Relaxed structures from a DFT study of OH on S's site in free-standing monolayer GaS

They can include metastable forms and reference structures, such as a clean host or a free molecule. Learned potentials proposed many of the starting structures, and made any amorphous part.

A slab (Ga72HOS71, charge +1), relaxed in HSE06:
145
Lattice="21.5908 0 0 -10.7954 18.6982 0 0 0 21" pbc="T T F"
S 0.009 2.073 7.905
S 3.625 2.069 8.04
S 17.982 2.068 8.04
S -1.796 5.207 8.04
S 1.814 5.206 8.04
S -8.975 17.641 8.04
S 8.993 17.641 8.04
S 7.209 2.075 8.095
S 10.804 2.076 8.105
S 14.399 2.075 8.094
S 5.415 5.194 8.086
S 9.007 5.191 8.107
S 12.601 5.191 8.107
S 16.193 5.194 8.085
S -3.594 8.308 8.094
S 0.009 8.32 8.067
S 3.611 8.307 8.095
S 7.208 8.307 8.107
S 10.804 8.305 8.112
S 14.4 8.307 8.107
S -5.392 11.421 8.105
S -1.792 11.425 8.094
S 1.809 11.425 8.094
S 5.409 11.421 8.105
S 9.005 11.419 8.107
S 12.603 11.419 8.107
S -7.189 14.534 8.095
S -3.589 14.536 8.095
S 0.008 14.538 8.097
S 3.605 14.535 8.094
S 7.206 14.534 8.095
S 10.804 14.529 8.086
S -5.376 17.647 8.068
S 5.394 17.647 8.067
S -1.788 17.655 8.095
S 1.804 17.655 8.094
Ga 0.009 0.022 8.99
Ga -1.769 3.099 8.989
Ga 1.785 3.098 8.99
Ga 5.412 3.118 9.14
Ga 16.196 3.118 9.139
Ga -3.598 6.23 9.139
Ga 0.009 6.244 9.103
Ga 3.615 6.229 9.14
Ga -8.99 15.569 9.14
Ga 9.007 15.57 9.14
Ga -7.174 18.685 9.105
Ga 7.192 18.685 9.103
Ga 9.007 3.114 9.17
Ga 12.601 3.114 9.17
Ga 7.212 6.232 9.168
Ga 10.804 6.23 9.177
Ga 14.396 6.232 9.168
Ga -5.393 9.345 9.17
Ga -1.79 9.349 9.151
Ga 1.808 9.35 9.152
Ga 5.41 9.345 9.17
Ga 9.007 9.343 9.177
Ga 12.602 9.343 9.177
Ga -7.19 12.457 9.17
Ga -3.59 12.461 9.165
Ga 0.009 12.462 9.162
Ga 3.607 12.461 9.165
Ga 7.207 12.457 9.17
Ga 10.804 12.453 9.168
Ga -5.385 15.575 9.152
Ga -1.79 15.577 9.162
Ga 1.807 15.576 9.162
Ga 5.401 15.574 9.152
Ga -3.586 18.691 9.152
Ga 0.008 18.693 9.165
Ga 3.603 18.691 9.152
Ga -1.787 3.109 11.451
Ga 1.805 3.11 11.453
Ga -10.787 18.696 11.453
Ga 5.392 3.122 11.605
Ga 8.999 3.114 11.633
Ga 12.609 3.113 11.633
Ga 16.216 3.122 11.604
Ga 0.009 6.232 11.562
Ga 3.608 6.21 11.605
Ga 7.208 6.229 11.632
Ga 10.804 6.228 11.64
Ga 14.401 6.229 11.632
Ga 17.999 6.21 11.604
Ga -5.388 9.338 11.633
Ga -1.788 9.34 11.614
Ga 1.805 9.34 11.614
Ga 5.405 9.339 11.633
Ga 9.005 9.344 11.64
Ga 12.603 9.344 11.64
Ga -7.193 12.465 11.633
Ga -3.591 12.46 11.627
Ga 0.008 12.459 11.624
Ga 3.607 12.461 11.627
Ga 7.21 12.464 11.633
Ga 10.804 12.458 11.632
Ga -5.392 15.582 11.614
Ga -1.793 15.578 11.624
Ga 1.809 15.578 11.624
Ga 5.408 15.582 11.614
Ga 9.021 15.585 11.605
Ga 12.587 15.585 11.605
Ga -7.185 18.692 11.563
Ga -3.595 18.693 11.614
Ga 0.008 18.694 11.627
Ga 3.612 18.693 11.614
Ga 7.202 18.691 11.562
O 0.005 2.074 12.127
S 3.513 2.076 12.622
S 18.095 2.075 12.62
S -1.745 5.106 12.62
S 1.763 5.107 12.623
S -9.037 17.735 12.622
S 9.054 17.735 12.623
S 7.172 2.073 12.682
S 10.804 2.073 12.695
S 14.436 2.073 12.681
S 5.39 5.18 12.687
S 8.999 5.187 12.703
S 12.609 5.187 12.702
S 16.218 5.18 12.688
S -3.573 8.276 12.681
S 0.009 8.275 12.671
S 3.591 8.277 12.681
S 7.201 8.302 12.703
S 10.804 8.305 12.706
S 14.408 8.301 12.702
S -5.389 11.422 12.695
S -1.79 11.412 12.688
S 1.807 11.412 12.688
S 5.406 11.422 12.695
S 9.006 11.428 12.703
S 12.602 11.428 12.703
S -3.599 14.544 12.688
S 0.008 14.538 12.689
S 3.615 14.544 12.688
S -7.205 14.567 12.681
S 7.222 14.567 12.681
S 10.804 14.557 12.687
S -5.416 17.67 12.672
S -1.8 17.66 12.688
S 1.817 17.659 12.688
S 5.433 17.67 12.671
H 0 2.077 13.095

A slab (Ga72HOS71, net moment 1 μB), relaxed in HSE06:
145
Lattice="21.5908 0 0 -10.7954 18.6982 0 0 0 21" pbc="T T F"
S 0.009 2.105 8.104
S 3.611 2.083 8.224
S 17.987 2.075 8.241
S -1.801 5.221 8.216
S 1.803 5.208 8.237
S 8.972 17.624 8.21
S -8.984 17.653 8.236
S 7.199 2.083 8.289
S 10.798 2.083 8.301
S 14.396 2.08 8.291
S 5.402 5.2 8.282
S 8.999 5.197 8.303
S 12.597 5.195 8.304
S 16.193 5.197 8.282
S -3.602 8.315 8.29
S 0.001 8.328 8.261
S 3.601 8.313 8.289
S 7.199 8.311 8.303
S 10.797 8.31 8.309
S 14.394 8.31 8.302
S -5.401 11.428 8.298
S -1.801 11.434 8.285
S 1.8 11.433 8.287
S 5.398 11.425 8.299
S 8.995 11.423 8.301
S 12.595 11.423 8.3
S -7.199 14.542 8.279
S -3.597 14.544 8.283
S 0 14.546 8.29
S 3.597 14.542 8.289
S 7.194 14.536 8.293
S 10.795 14.531 8.272
S -5.386 17.657 8.251
S -1.796 17.663 8.286
S 1.797 17.662 8.289
S 5.388 17.655 8.264
Ga 21.533 0.06 9.168
Ga -1.77 3.11 9.242
Ga 3.607 0.009 9.296
Ga 7.194 -0.001 9.341
Ga 18.008 0.003 9.317
Ga 1.784 3.107 9.254
Ga 5.386 3.117 9.334
Ga 16.208 3.115 9.338
Ga -3.583 6.226 9.334
Ga -0.005 6.24 9.304
Ga 3.59 6.227 9.337
Ga -1.796 9.353 9.344
Ga 1.796 9.353 9.345
Ga -9.002 15.59 9.326
Ga -5.398 15.589 9.337
Ga 5.394 15.591 9.347
Ga 9.002 15.576 9.337
Ga 3.605 18.695 9.347
Ga 10.796 0.001 9.358
Ga 8.996 3.117 9.364
Ga 12.601 3.116 9.365
Ga 7.195 6.232 9.363
Ga 10.798 6.231 9.372
Ga 14.401 6.231 9.363
Ga -5.395 9.35 9.364
Ga 5.395 9.347 9.364
Ga 8.996 9.348 9.371
Ga 12.598 9.348 9.371
Ga -7.198 12.472 9.36
Ga -3.598 12.47 9.355
Ga -0.001 12.468 9.353
Ga 3.597 12.468 9.358
Ga 7.195 12.464 9.365
Ga 10.796 12.464 9.359
Ga -1.801 15.585 9.352
Ga 1.8 15.585 9.355
H 20.211 0.811 10.485
Ga -0.106 0.25 11.739
Ga -1.629 3.021 11.693
Ga 1.649 3.032 11.717
Ga 3.585 0.02 11.752
Ga 7.179 0.002 11.803
Ga 10.793 0.002 11.819
Ga 14.407 0 11.809
Ga 18.012 0.003 11.775
Ga 5.34 3.115 11.798
Ga 8.983 3.115 11.825
Ga 12.614 3.114 11.827
Ga 16.255 3.113 11.8
Ga -3.556 6.184 11.799
Ga -0.005 6.224 11.768
Ga 3.566 6.19 11.8
Ga 7.186 6.227 11.824
Ga 10.798 6.229 11.834
Ga 14.411 6.226 11.825
Ga -5.388 9.34 11.825
Ga -1.794 9.343 11.805
Ga 1.793 9.342 11.806
Ga 5.388 9.338 11.826
Ga 8.994 9.35 11.833
Ga 12.6 9.35 11.832
Ga -7.205 12.487 11.822
Ga -3.601 12.47 11.816
Ga -0.002 12.465 11.815
Ga 3.597 12.467 11.819
Ga 7.2 12.476 11.826
Ga 10.796 12.476 11.821
Ga -5.41 15.598 11.799
Ga -1.806 15.587 11.814
Ga 1.8 15.586 11.817
Ga 5.4 15.596 11.809
Ga 9.021 15.62 11.8
Ga 12.56 15.638 11.783
O 0.015 2.107 12.229
S 3.492 2.08 12.822
S 18.114 2.08 12.81
S -1.739 5.103 12.826
S 1.745 5.107 12.82
S 9.038 17.729 12.846
S -9.08 17.779 12.759
S 7.153 2.08 12.865
S 10.796 2.08 12.884
S 14.44 2.079 12.87
S 5.373 5.182 12.875
S 8.989 5.192 12.892
S 12.607 5.192 12.893
S 16.224 5.181 12.874
S -3.578 8.276 12.865
S 0 8.289 12.863
S 3.577 8.276 12.868
S 7.19 8.305 12.893
S 10.797 8.311 12.896
S 14.403 8.305 12.892
S -5.401 11.433 12.881
S -1.802 11.422 12.877
S 1.797 11.42 12.878
S 5.396 11.426 12.885
S 8.999 11.436 12.891
S 12.594 11.437 12.89
S -0.004 14.547 12.878
S 3.604 14.548 12.879
S -7.228 14.592 12.86
S -3.614 14.554 12.873
S 7.216 14.575 12.866
S 10.799 14.569 12.873
S -5.433 17.678 12.857
S -1.814 17.668 12.876
S 1.804 17.666 12.879
S 5.413 17.671 12.873

A slab (Ga72HOS71, net moment 1 μB), relaxed in HSE06:
145
Lattice="21.5908 0 0 -10.7954 18.6982 0 0 0 21" pbc="T T F"
S -0.054 2.109 7.84
S 17.925 2.05 7.776
S -1.809 5.267 7.776
S 3.577 2.079 7.917
S 7.18 2.08 7.899
S 10.775 2.081 7.889
S 14.363 2.081 7.875
S 1.786 5.179 7.924
S 5.38 5.199 7.913
S 8.976 5.201 7.903
S 12.572 5.203 7.882
S 16.174 5.205 7.863
S -3.616 8.336 7.875
S -0.002 8.323 7.895
S 3.588 8.301 7.926
S 7.181 8.317 7.917
S 10.775 8.322 7.901
S 14.375 8.326 7.882
S -5.41 11.443 7.889
S -1.803 11.435 7.894
S 1.799 11.428 7.909
S 5.393 11.43 7.927
S 8.983 11.438 7.917
S 12.578 11.441 7.903
S -3.603 14.548 7.898
S -0.002 14.544 7.901
S 3.597 14.543 7.909
S -7.207 14.557 7.899
S 7.2 14.557 7.926
S 10.783 14.556 7.913
S -9.008 17.678 7.917
S -5.4 17.661 7.895
S -1.805 17.661 7.897
S 1.79 17.659 7.894
S 5.386 17.656 7.895
S 9.003 17.679 7.923
Ga 19.675 3.184 8.83
Ga 17.974 0.028 8.94
Ga -0.008 0.071 8.949
Ga 1.734 3.088 8.949
Ga 12.576 3.124 8.949
Ga 16.185 3.117 8.915
Ga -3.603 6.24 8.915
Ga -0.033 6.235 8.94
Ga 14.378 6.242 8.937
Ga 16.178 9.362 8.949
Ga 3.602 -0.002 8.969
Ga 7.193 0.002 8.963
Ga 10.79 0.005 8.959
Ga 14.383 0.01 8.953
Ga 5.386 3.12 8.969
Ga 8.983 3.12 8.961
Ga 3.58 6.222 8.991
Ga 7.182 6.237 8.977
Ga 10.781 6.241 8.96
Ga 5.384 9.349 8.989
Ga -1.813 9.354 8.953
Ga 1.788 9.353 8.977
Ga 8.982 9.357 8.978
Ga 12.581 9.358 8.96
Ga -3.605 12.468 8.959
Ga -0.005 12.467 8.968
Ga 3.59 12.471 8.982
Ga 7.19 12.478 8.989
Ga 10.784 12.477 8.977
Ga 14.384 12.476 8.961
Ga -5.401 15.585 8.963
Ga -1.802 15.584 8.963
Ga 1.796 15.586 8.968
Ga 5.389 15.59 8.977
Ga 8.997 15.604 8.991
Ga 12.585 15.591 8.969
Ga 19.741 3.146 11.281
Ga 10.8 0.005 11.421
Ga 14.395 0.017 11.415
Ga 0.07 0.067 11.411
Ga 17.999 0.052 11.404
Ga 1.777 3.023 11.411
Ga 5.417 3.12 11.429
Ga 8.996 3.119 11.423
Ga 12.586 3.124 11.41
Ga 16.195 3.124 11.378
Ga -0.041 6.202 11.404
Ga 7.184 6.237 11.439
Ga 10.785 6.24 11.421
Ga 14.38 6.241 11.398
Ga 17.987 6.228 11.378
Ga -1.813 9.34 11.415
Ga 1.783 9.339 11.437
Ga 8.984 9.357 11.439
Ga 12.584 9.355 11.421
Ga 16.183 9.353 11.41
Ga -3.6 12.459 11.421
Ga -0.003 12.462 11.429
Ga 3.591 12.47 11.443
Ga 10.785 12.476 11.439
Ga 14.392 12.465 11.423
Ga -5.39 15.575 11.425
Ga -1.796 15.58 11.425
Ga 1.801 15.587 11.429
Ga 5.398 15.601 11.436
Ga 12.601 15.564 11.429
Ga -7.166 18.68 11.429
Ga -3.588 18.696 11.425
Ga 3.566 6.192 11.453
Ga 5.38 9.342 11.451
Ga 7.194 12.485 11.451
Ga 9.015 15.63 11.453
O 0.525 1.775 12.301
S 16.184 5.2 12.442
S 3.625 2.067 12.483
S 7.206 2.075 12.495
S 10.794 2.083 12.485
S 14.386 2.094 12.467
S 17.992 2.117 12.455
S 1.736 5.107 12.477
S -1.834 5.175 12.455
S 5.388 5.186 12.511
S 8.989 5.196 12.491
S 12.587 5.202 12.475
S -3.617 8.309 12.468
S -0.018 8.283 12.478
S 3.573 8.284 12.506
S 7.187 8.312 12.509
S 10.787 8.316 12.493
S 14.384 8.313 12.476
S -5.403 11.426 12.486
S -1.803 11.418 12.487
S 1.791 11.421 12.502
S 5.39 11.431 12.508
S 8.99 11.435 12.509
S 12.589 11.433 12.491
S -7.19 14.538 12.495
S -3.594 14.537 12.489
S 0.001 14.543 12.492
S 3.6 14.554 12.502
S 7.207 14.579 12.506
S 10.797 14.556 12.511
S -8.974 17.642 12.483
S -5.377 17.648 12.5
S -1.791 17.659 12.489
S 1.805 17.668 12.486
S 5.412 17.689 12.477
S 9.04 17.758 12.477
H 0.773 1.632 13.224

A slab (Ga72HOS71, charge -1), relaxed in HSE06:
145
Lattice="21.5908 0 0 -10.7954 18.6982 0 0 0 21" pbc="T T F"
S 17.892 2.039 7.846
S -1.81 5.275 7.83
S 14.331 2.065 7.938
S 16.169 5.21 7.946
S -0.05 2.139 7.976
S 7.181 2.067 7.999
S 10.762 2.07 7.966
S 5.393 5.196 8.025
S 8.981 5.207 7.999
S 12.569 5.211 7.966
S -3.613 8.328 7.986
S 0.013 8.299 8.008
S 3.606 8.295 8.042
S 7.197 8.33 8.032
S 10.783 8.342 8.012
S 14.376 8.341 7.987
S -5.406 11.441 8.017
S -1.796 11.416 8.008
S 1.808 11.408 8.024
S 5.412 11.437 8.048
S 12.583 11.467 8.042
S -3.604 14.533 8.028
S -0.001 14.521 8.011
S 3.602 14.528 8.018
S -1.81 17.64 8.001
S 1.779 17.636 7.984
S 5.377 17.645 7.995
S -5.406 17.651 8.044
S 3.575 2.062 8.108
S 1.811 5.148 8.073
S 9.002 11.465 8.051
S -7.21 14.572 8.071
S 7.222 14.577 8.067
S 10.806 14.597 8.09
S -9.016 17.7 8.135
S 9.01 17.717 8.069
Ga 19.631 3.206 8.934
Ga 14.372 -0.001 9.034
Ga 8.98 3.116 9.049
Ga 12.561 3.121 9.019
Ga 16.158 3.103 8.973
Ga -3.584 6.218 9.003
Ga -0.035 6.196 9.04
Ga 14.38 6.247 9.024
Ga -0.011 18.692 9.046
Ga 17.962 0.037 9.063
Ga 1.713 3.062 9.145
Ga 5.399 3.115 9.09
Ga 3.596 6.214 9.116
Ga 7.191 6.242 9.083
Ga 10.785 6.251 9.054
Ga -1.8 9.33 9.062
Ga 1.798 9.329 9.092
Ga 5.397 9.354 9.105
Ga 8.995 9.38 9.096
Ga 12.588 9.378 9.078
Ga 16.187 9.355 9.064
Ga 0.002 12.445 9.08
Ga -7.194 12.486 9.107
Ga -3.595 12.453 9.083
Ga 3.597 12.459 9.097
Ga 7.205 12.5 9.121
Ga 10.796 12.517 9.129
Ga -5.393 15.582 9.123
Ga -1.799 15.567 9.077
Ga 1.797 15.569 9.069
Ga 5.39 15.592 9.092
Ga 9.011 15.661 9.145
Ga -3.602 18.689 9.08
Ga -0.006 0.11 9.21
Ga -8.99 15.623 9.201
Ga -7.184 18.681 9.187
Ga 19.663 2.917 11.365
Ga 16.109 3.115 11.434
Ga 14.358 0.004 11.497
Ga 17.907 0.033 11.544
Ga 21.073 0.843 11.52
Ga 5.485 3.117 11.542
Ga 9.01 3.117 11.509
Ga 12.559 3.123 11.478
Ga -0.027 6.117 11.506
Ga 18.041 6.13 11.47
Ga 7.203 6.246 11.544
Ga 14.385 6.245 11.482
Ga 10.795 6.251 11.514
Ga -1.793 9.291 11.522
Ga 16.211 9.312 11.524
Ga 12.595 9.374 11.539
Ga -3.579 12.426 11.545
Ga 0.005 12.428 11.541
Ga -1.782 15.556 11.538
Ga 1.801 15.564 11.531
Ga -3.564 18.678 11.541
Ga 0.003 18.691 11.507
Ga 1.895 2.988 11.631
Ga 3.599 6.189 11.576
Ga 1.79 9.299 11.552
Ga 5.397 9.351 11.567
Ga 8.999 9.382 11.557
Ga 3.593 12.449 11.557
Ga -7.17 12.46 11.566
Ga 7.211 12.517 11.582
Ga 10.8 12.531 11.59
Ga -5.366 15.558 11.588
Ga 5.389 15.588 11.551
Ga 9.047 15.734 11.606
Ga -7.164 18.606 11.647
Ga -8.951 15.664 11.665
S 14.324 2.085 12.545
S -1.792 5.01 12.522
S 16.174 5.185 12.513
S 3.761 2.057 12.638
S 7.261 2.066 12.608
S 10.793 2.075 12.571
S 17.817 2.112 12.562
S 1.787 5.12 12.613
S 5.43 5.191 12.627
S 9.01 5.197 12.584
S 12.591 5.198 12.555
S -3.585 8.228 12.557
S -0.009 8.22 12.577
S 3.598 8.284 12.625
S 7.208 8.321 12.62
S 10.798 8.32 12.6
S 14.39 8.304 12.582
S -5.371 11.379 12.608
S -1.783 11.37 12.6
S 1.797 11.386 12.613
S 5.404 11.437 12.626
S 12.6 11.439 12.623
S 9.002 11.453 12.638
S -3.554 14.497 12.618
S 0.014 14.511 12.601
S 3.59 14.529 12.612
S 7.214 14.611 12.622
S -1.76 17.639 12.594
S 1.786 17.649 12.579
S 5.328 17.663 12.599
S 8.973 17.848 12.621
O 0.771 1.789 12.652
S -7.144 14.5 12.654
S 10.798 14.598 12.669
S -5.289 17.624 12.656
S -8.868 17.631 12.755
H 1.321 1.182 13.17

A slab (Ga72HOS71, charge +1), relaxed in rev-vdW-DF2:
145
Lattice="21.6599 0 0 -10.83 18.7581 0 0 0 21" pbc="T T F"
S 0 2.084 7.882
S 3.63 2.08 8.014
S 18.03 2.08 8.013
S -1.811 5.23 8.014
S 1.812 5.23 8.016
S 0 8.352 8.039
S -9.011 17.701 8.014
S -5.402 17.708 8.039
S 5.402 17.708 8.039
S 9.011 17.701 8.012
S 7.224 2.086 8.067
S 10.83 2.087 8.076
S 14.436 2.086 8.065
S 5.424 5.216 8.058
S 9.028 5.212 8.077
S 12.632 5.212 8.077
S 16.236 5.215 8.058
S -3.614 8.339 8.067
S 3.614 8.339 8.066
S 7.223 8.338 8.078
S 10.83 8.337 8.082
S 14.437 8.338 8.077
S -5.417 11.462 8.076
S -1.807 11.466 8.066
S 1.807 11.466 8.066
S 5.418 11.462 8.076
S 9.025 11.46 8.077
S 12.635 11.46 8.077
S -7.22 14.585 8.065
S -3.608 14.586 8.066
S 0 14.589 8.068
S 3.609 14.586 8.065
S 7.221 14.585 8.066
S 10.83 14.579 8.058
S -1.802 17.716 8.065
S 1.802 17.716 8.065
Ga 0 0.024 8.988
Ga -1.785 3.115 8.988
Ga 1.784 3.114 8.989
Ga 5.422 3.134 9.14
Ga 16.238 3.133 9.139
Ga 0 6.271 9.105
Ga 3.621 6.256 9.14
Ga 18.04 6.255 9.14
Ga 5.41 15.629 9.15
Ga 9.028 15.623 9.138
Ga 12.633 15.622 9.139
Ga -7.204 18.749 9.105
Ga 7.205 18.749 9.105
Ga 3.606 18.755 9.15
Ga 10.83 0 9.163
Ga 9.028 3.129 9.167
Ga 12.633 3.129 9.167
Ga 7.228 6.257 9.166
Ga 10.83 6.254 9.174
Ga 14.433 6.257 9.166
Ga -1.804 9.384 9.151
Ga 1.805 9.384 9.151
Ga 5.419 9.38 9.167
Ga 9.027 9.378 9.174
Ga 12.634 9.378 9.174
Ga 16.241 9.38 9.168
Ga -3.61 12.505 9.163
Ga 0 12.506 9.159
Ga 3.61 12.505 9.163
Ga 7.221 12.501 9.167
Ga 10.83 12.497 9.166
Ga 14.439 12.502 9.167
Ga -5.41 15.629 9.15
Ga -1.804 15.631 9.159
Ga 1.804 15.631 9.159
Ga -3.605 18.755 9.15
Ga -1.807 3.127 11.451
Ga 1.807 3.126 11.452
Ga -10.83 18.756 11.45
Ga 7.216 -0.001 11.611
Ga 10.83 0 11.623
Ga 14.444 -0.001 11.61
Ga 5.403 3.137 11.603
Ga 9.02 3.128 11.629
Ga 12.64 3.128 11.629
Ga 16.257 3.137 11.602
Ga 3.613 6.237 11.603
Ga 18.047 6.236 11.603
Ga 0 6.259 11.562
Ga 7.223 6.254 11.627
Ga 10.83 6.253 11.635
Ga 14.437 6.254 11.627
Ga -1.802 9.376 11.611
Ga 1.803 9.375 11.611
Ga 5.414 9.373 11.629
Ga 9.026 9.379 11.635
Ga 12.635 9.379 11.635
Ga 16.246 9.373 11.629
Ga -3.61 12.505 11.623
Ga 0 12.504 11.62
Ga 3.611 12.505 11.623
Ga 7.225 12.508 11.629
Ga 10.83 12.502 11.627
Ga 14.436 12.509 11.629
Ga -5.417 15.635 11.611
Ga -1.806 15.632 11.62
Ga 1.807 15.632 11.62
Ga 5.417 15.635 11.61
Ga 9.041 15.637 11.602
Ga 12.62 15.637 11.602
Ga -7.214 18.755 11.562
Ga 7.215 18.754 11.561
O 0 2.084 12.135
S 3.521 2.085 12.647
S 18.14 2.085 12.646
S -1.761 5.131 12.646
S 1.762 5.131 12.645
S -9.071 17.794 12.645
S 9.072 17.794 12.646
S 7.189 2.084 12.705
S 10.83 2.084 12.717
S 14.472 2.084 12.705
S 5.402 5.203 12.711
S 9.02 5.208 12.725
S 12.64 5.208 12.724
S 16.259 5.202 12.711
S -3.594 8.31 12.705
S 0 8.309 12.696
S 3.594 8.31 12.706
S 7.216 8.333 12.724
S 10.83 8.337 12.728
S 14.444 8.333 12.725
S -5.415 11.463 12.718
S -1.804 11.454 12.711
S 1.805 11.454 12.71
S 5.415 11.463 12.718
S 9.026 11.469 12.725
S 12.634 11.469 12.724
S -7.235 14.617 12.705
S -3.618 14.595 12.71
S 0 14.59 12.712
S 3.618 14.595 12.71
S 7.236 14.617 12.704
S 10.83 14.606 12.71
S -5.439 17.729 12.696
S -1.813 17.72 12.711
S 1.814 17.72 12.71
S 5.439 17.73 12.695
H -0.002 2.082 13.118

A slab (Ga72HOS71, net moment 1 μB), relaxed in rev-vdW-DF2:
145
Lattice="21.6599 0 0 -10.83 18.7581 0 0 0 21" pbc="T T F"
S 17.994 2.049 7.767
S -0.035 2.104 7.806
S 16.237 5.215 7.847
S -1.802 5.277 7.766
S 3.605 2.078 7.882
S 7.214 2.082 7.881
S 10.82 2.082 7.875
S 14.421 2.082 7.862
S 1.802 5.199 7.891
S 5.41 5.211 7.889
S 9.017 5.212 7.886
S 12.624 5.213 7.869
S 0.007 8.348 7.874
S 3.61 8.326 7.903
S 7.216 8.338 7.897
S 10.822 8.341 7.885
S 14.433 8.345 7.869
S -3.618 8.355 7.863
S -5.418 11.472 7.875
S -1.801 11.467 7.878
S 1.813 11.462 7.889
S 5.419 11.461 7.905
S 9.022 11.467 7.897
S 12.63 11.47 7.886
S -7.221 14.595 7.881
S -3.605 14.588 7.88
S 0.006 14.586 7.884
S 3.615 14.584 7.889
S 7.229 14.595 7.903
S 10.827 14.594 7.889
S -9.022 17.723 7.881
S -5.406 17.711 7.872
S -1.801 17.713 7.88
S 1.804 17.711 7.878
S 5.409 17.704 7.873
S 9.034 17.724 7.89
Ga 19.765 3.178 8.847
Ga 18.038 0.016 8.945
Ga 0.001 0.056 8.932
Ga 1.757 3.097 8.931
Ga 16.248 3.121 8.927
Ga -3.604 6.252 8.927
Ga -0.02 6.255 8.945
Ga 10.833 0 8.97
Ga 14.438 0.002 8.962
Ga 5.411 3.126 8.972
Ga 9.021 3.124 8.972
Ga 12.628 3.128 8.962
Ga 3.603 6.239 8.99
Ga 7.216 6.252 8.983
Ga 10.827 6.254 8.971
Ga 14.437 6.254 8.951
Ga -5.42 9.385 8.962
Ga -1.807 9.38 8.963
Ga 1.804 9.38 8.982
Ga 5.412 9.375 8.994
Ga 9.022 9.381 8.985
Ga 12.632 9.381 8.971
Ga -7.22 12.509 8.972
Ga -3.608 12.503 8.97
Ga 0.004 12.502 8.976
Ga 3.61 12.505 8.988
Ga 7.222 12.51 8.994
Ga 10.829 12.509 8.983
Ga -9.026 15.636 8.971
Ga -5.409 15.629 8.969
Ga -1.8 15.629 8.972
Ga 1.809 15.63 8.976
Ga 5.414 15.633 8.982
Ga 9.034 15.645 8.99
Ga -7.207 18.75 8.964
Ga -3.605 18.755 8.969
Ga -1.775 3.11 11.322
Ga 10.841 0 11.43
Ga 14.449 0.008 11.423
Ga 18.06 0.037 11.408
Ga 0.063 0.05 11.394
Ga 1.793 3.047 11.393
Ga 5.434 3.125 11.431
Ga 9.031 3.123 11.432
Ga 12.638 3.126 11.422
Ga 16.264 3.126 11.39
Ga -3.6 6.236 11.39
Ga -0.028 6.225 11.408
Ga 7.216 6.251 11.444
Ga 10.83 6.253 11.431
Ga 14.44 6.253 11.41
Ga -5.414 9.377 11.422
Ga -1.808 9.367 11.423
Ga 1.8 9.367 11.44
Ga 9.023 9.38 11.445
Ga 12.635 9.379 11.431
Ga -7.214 12.501 11.432
Ga -3.604 12.496 11.43
Ga 0.005 12.498 11.436
Ga 3.611 12.505 11.448
Ga 10.83 12.509 11.443
Ga -9.014 15.617 11.43
Ga -5.402 15.622 11.43
Ga -1.795 15.626 11.432
Ga 1.814 15.631 11.436
Ga 5.423 15.643 11.44
Ga -7.189 18.74 11.422
Ga -3.596 18.752 11.43
Ga 3.59 6.213 11.452
Ga 5.408 9.368 11.454
Ga 7.226 12.517 11.454
Ga 9.05 15.669 11.451
O 0.428 1.837 12.278
S 3.622 2.072 12.505
S 7.229 2.077 12.525
S 10.836 2.084 12.521
S 14.447 2.092 12.502
S 18.073 2.111 12.487
S 1.756 5.126 12.502
S -1.817 5.178 12.487
S 5.412 5.198 12.538
S 9.026 5.207 12.525
S 12.639 5.212 12.512
S 16.25 5.207 12.481
S -3.614 8.327 12.502
S -0.006 8.309 12.511
S 3.595 8.308 12.535
S 7.22 8.332 12.54
S 10.832 8.336 12.527
S 14.441 8.333 12.512
S -5.412 11.459 12.522
S -1.801 11.451 12.521
S 1.806 11.454 12.534
S 5.417 11.462 12.539
S 9.029 11.466 12.54
S 12.639 11.464 12.525
S -7.209 14.585 12.525
S -3.6 14.581 12.522
S 0.008 14.585 12.526
S 3.619 14.594 12.533
S 7.238 14.617 12.535
S 10.84 14.599 12.537
S -9.008 17.712 12.505
S -5.396 17.705 12.526
S -1.793 17.712 12.522
S 1.818 17.719 12.521
S 5.436 17.735 12.511
S 9.074 17.8 12.501
H 0.633 1.718 13.234
